Relaxed point defects in CuGe2P3 (Cc)

Each is one defect in a periodic cell, named by the atoms that it adds and removes. Nearby atoms may have rearranged, and its site needn't be the most stable one. Unless it was free, the lattice is the bulk crystal's, which may come from another functional.

One interstitial H atom (Cu6Ge12HP18), relaxed in r2SCAN with the lattice free:
37
Lattice="-8.7028 -0.0017 6.1762 -9.8547 5.694 -0.0584 -9.8619 -5.7064 -0.0654" pbc="T T T"
P -19.633 1.128 2.004
P -16.334 -0.984 2.144
P -13.207 0.868 2.121
P -13.19 -2.844 2.203
P -9.758 -0.918 2.184
P -6.619 0.868 2.163
P -9.846 2.807 2.194
P -16.442 2.878 2.174
P -13.111 4.728 2.165
Ge -14.333 -4.781 2.926
Ge -17.466 -2.914 2.911
H -20.223 0.186 2.933
Ge -17.496 0.931 2.916
Ge -11.053 0.92 2.93
Ge -14.201 2.788 2.937
Ge -10.945 -2.765 2.978
Cu -14.229 -0.989 2.966
Cu -7.652 -0.978 3.011
Cu -21.02 -1.394 3.068
P -20.868 -0.946 5.247
P -14.281 -0.928 5.226
P -23.99 0.893 5.226
P -17.549 4.764 5.212
P -17.522 -2.927 5.288
P -17.417 0.895 5.277
P -10.872 0.901 5.301
P -20.81 2.78 5.277
P -14.255 2.774 5.308
Cu -18.61 -4.792 6.015
Ge -21.874 -2.888 6.01
Ge -15.263 -2.864 6.03
Ge -25.251 -0.985 5.956
Ge -18.677 -0.993 5.994
Ge -12.124 -0.979 6.031
Cu -21.876 0.937 6.034
Ge -18.545 2.838 6.002
Cu -15.302 0.921 6.079
